Relaxed point defects in Ca4ZnO5 (I4)

Each is one defect in a periodic cell, named by the atoms that it adds and removes. Nearby atoms may have rearranged, and its site needn't be the most stable one. Unless it was free, the lattice is the bulk crystal's, which may come from another functional.

One interstitial H atom (Ca32HO40Zn8, charge +1), loosely relaxed in r2SCAN:
81
Lattice="-7.3855 7.3855 0 -7.3855 -7.3855 0 -7.3855 0 9.5516" pbc="T T T"
O -8.921 -4.383 0.037
O -5.82 -2.995 0.027
Ca -8.129 -2.179 0.003
O -10.394 -1.568 0.032
O -2.992 -1.546 0.025
Ca -5.188 -0.729 0.005
Ca -2.17 0.751 0.012
O -11.787 1.566 0.03
O -4.371 1.571 0.043
Ca -6.644 2.188 0
O -8.955 2.983 0.012
O -5.833 4.392 0.028
O -14.763 -0.017 0.18
O -7.387 0.003 0.179
Zn -14.839 -0.405 2.169
Zn -7.412 0.026 2.238
O -9.296 -6.701 2.42
Ca -8.968 -4.333 2.394
Ca -13.27 -3 2.394
Ca -5.872 -2.853 2.401
O -8.097 -2.095 2.411
Ca -10.363 -1.477 2.399
O -12.764 -0.672 2.415
O -5.189 -0.677 2.413
O -9.572 0.701 2.41
Ca -11.791 1.507 2.397
Ca -4.449 1.506 2.402
O -6.696 2.099 2.415
O -14.045 2.338 2.424
Ca -8.898 2.928 2.389
O -8.11 5.138 2.399
Ca -10.342 5.874 2.393
H -14.612 1.556 2.479
O -11.096 3.695 2.548
O -11.102 -3.679 2.57
Zn -11.07 3.702 4.624
Zn -11.122 -3.674 4.66
O -11.761 -5.81 4.79
O -8.911 -4.385 4.784
O -13.222 -2.992 4.796
Ca -15.523 -2.203 4.808
Ca -8.132 -2.181 4.787
O -10.398 -1.56 4.793
Ca -12.594 -0.73 4.793
Ca -5.185 -0.726 4.792
Ca -9.587 0.747 4.793
Ca -16.936 0.754 4.779
O -11.787 1.559 4.794
Ca -6.65 2.194 4.79
O -8.956 2.996 4.8
O -13.201 4.405 4.798
O -10.376 5.835 4.789
O -7.388 0.007 4.916
Ca -14.014 2.223 4.88
O -14.763 0.009 4.955
Zn -14.776 -0.025 7.011
Zn -7.397 0 6.985
Ca -11.812 -5.878 7.16
O -14.072 -5.243 7.18
Ca -13.271 -2.938 7.168
O -15.47 -2.13 7.191
O -8.087 -2.129 7.17
Ca -17.723 -1.495 7.165
Ca -10.343 -1.492 7.167
O -12.645 -0.685 7.197
O -16.895 0.694 7.186
O -9.502 0.698 7.192
Ca -11.809 1.506 7.185
O -14.061 2.164 7.203
Ca -16.279 2.949 7.161
Ca -8.892 2.958 7.172
Ca -13.266 4.455 7.173
O -12.642 6.705 7.186
O -11.083 -3.684 7.314
O -11.078 3.7 7.33
Zn -11.096 -3.692 9.394
Zn -11.1 3.711 9.388
Ca -14.027 -5.187 9.497
Ca -19.967 -0.737 9.545
Ca -16.968 0.741 9.547
Ca -15.537 5.154 9.498

One interstitial H atom (Ca32HO40Zn8, charge -1), loosely relaxed in r2SCAN:
81
Lattice="-7.3855 7.3855 0 -7.3855 -7.3855 0 -7.3855 0 9.5516" pbc="T T T"
O -8.9 -4.418 0.024
O -5.788 -3.014 0.021
O -10.368 -1.602 0.009
O -2.961 -1.529 0.03
Ca -5.146 -0.754 0.013
Ca -12.627 -0.736 0.031
O -7.374 -0.016 0.009
Ca -9.604 0.71 0.007
O -11.789 1.515 0.028
O -4.38 1.571 0.025
Ca -6.642 2.214 0.023
O -8.964 2.971 0.015
O -5.846 4.398 0.024
Ca -8.105 5.234 0.037
H -14.559 -0.428 1.278
Zn -7.37 -0.011 2.197
O -9.597 -6.655 2.44
Ca -8.897 -4.427 2.391
Ca -5.854 -2.965 2.39
Ca -13.281 -2.88 2.399
O -8.017 -2.124 2.386
Ca -10.269 -1.549 2.388
O -5.256 -0.707 2.387
O -9.444 0.623 2.39
Ca -11.833 1.458 2.4
Ca -4.437 1.496 2.394
O -6.694 2.041 2.389
O -14.067 2.222 2.435
Ca -8.9 2.867 2.393
Ca -10.286 5.841 2.4
O -11.085 -3.717 2.543
O -12.33 -0.763 2.469
O -11.082 3.654 2.545
O -8.17 4.948 2.471
Zn -14.89 0.232 2.643
Zn -11.082 -3.68 4.61
O -14.774 0.006 4.591
Zn -11.051 3.649 4.612
O -11.782 -5.84 4.805
O -8.938 -4.417 4.781
O -13.194 -2.992 4.777
Ca -15.508 -2.228 4.77
Ca -8.11 -2.225 4.789
O -10.354 -1.609 4.825
Ca -5.168 -0.764 4.772
Ca -12.55 -0.748 4.773
Ca -16.987 0.736 4.822
Ca -9.586 0.707 4.794
O -11.784 1.557 4.782
Ca -14.021 2.208 4.822
Ca -6.64 2.194 4.778
O -8.964 2.954 4.821
O -13.199 4.382 4.807
O -10.361 5.811 4.782
O -7.374 -0.02 5.028
Zn -7.333 -0.082 6.982
O -14.013 -5.069 7.118
O -8.101 -2.297 7.139
O -9.708 0.723 7.126
O -12.486 6.634 7.132
Ca -11.849 -5.895 7.166
Ca -13.242 -2.93 7.155
O -15.435 -2.097 7.183
Ca -17.698 -1.534 7.166
Ca -10.298 -1.516 7.18
O -12.671 -0.679 7.189
O -16.869 0.663 7.193
Ca -11.84 1.504 7.17
O -14.098 2.082 7.197
Ca -16.282 2.926 7.179
Ca -8.878 2.895 7.164
Ca -13.255 4.443 7.177
Zn -14.763 -0.017 7.34
O -11.069 3.678 7.345
O -11.07 -3.707 7.351
O -7.397 0.035 8.842
Zn -11.074 -3.734 9.404
Zn -11.08 3.689 9.401
Ca -14.034 -5.244 9.514
Ca -15.491 -2.238 9.547
Ca -9.528 0.723 9.523

One interstitial H atom (Ca32HO40Zn8, atomic moments summing to 0.7 μB), loosely relaxed in r2SCAN:
81
Lattice="-7.3855 7.3855 0 -7.3855 -7.3855 0 -7.3855 0 9.5516" pbc="T T T"
O -8.918 -4.401 0.018
O -5.816 -2.983 0.001
Ca -8.127 -2.201 0
O -3.003 -1.567 0.006
Ca -2.205 0.75 0.012
O -11.789 1.56 0.02
O -5.833 4.391 0.008
O -7.395 7.348 0.037
O -7.393 0.005 0.104
Zn -14.808 -0.333 2.166
Zn -7.401 0.03 2.198
O -9.707 -6.652 2.37
Ca -8.941 -4.423 2.381
Ca -13.247 -2.981 2.378
Ca -5.853 -2.834 2.384
O -8.074 -2.104 2.395
Ca -10.318 -1.502 2.382
O -12.529 -0.758 2.366
O -5.271 -0.645 2.398
O -9.519 0.704 2.395
Ca -11.775 1.502 2.383
Ca -4.478 1.526 2.383
O -6.728 2.129 2.396
O -13.986 2.445 2.401
Ca -8.901 2.954 2.379
O -8.099 5.192 2.36
Ca -10.367 5.899 2.376
H -14.32 1.461 2.462
O -11.08 3.703 2.543
O -11.081 -3.682 2.558
Zn -11.103 -3.683 4.629
Zn -11.089 3.713 4.609
Ca -16.948 0.749 4.738
O -11.781 -5.799 4.801
O -8.912 -4.393 4.774
O -13.235 -2.986 4.778
Ca -15.52 -2.182 4.795
Ca -8.128 -2.184 4.767
O -10.39 -1.562 4.79
Ca -12.602 -0.729 4.755
Ca -5.196 -0.715 4.786
Ca -9.579 0.745 4.782
O -11.786 1.553 4.774
Ca -14.026 2.2 4.839
Ca -6.659 2.196 4.784
O -8.954 3.006 4.789
O -13.2 4.408 4.794
O -10.379 5.84 4.774
O -7.391 0.007 4.97
O -14.776 -0.001 5.08
Zn -7.403 -0.016 7.047
Ca -10.343 -1.493 7.146
Zn -14.793 -0.018 7.073
Ca -16.285 2.944 7.142
Ca -11.824 -5.877 7.155
O -14.07 -5.212 7.179
Ca -13.27 -2.931 7.153
O -15.478 -2.156 7.192
O -8.092 -2.151 7.158
Ca -17.72 -1.495 7.151
O -12.614 -0.69 7.19
O -16.931 0.705 7.186
O -9.539 0.705 7.177
Ca -11.824 1.509 7.157
O -14.067 2.191 7.191
Ca -8.894 2.951 7.161
Ca -13.265 4.456 7.154
O -12.621 6.697 7.175
O -11.083 -3.686 7.297
O -11.079 3.7 7.302
Zn -11.095 -3.681 9.377
Zn -11.105 3.7 9.362
Ca -14.027 -5.188 9.505
O -17.761 -1.58 9.549
Ca -19.951 -0.746 9.545
Ca -12.577 -0.724 9.537
Ca -16.977 0.739 9.538
O -11.79 1.59 9.545
Ca -14.042 2.201 9.537
O -16.351 2.984 9.548
Ca -15.538 5.156 9.488
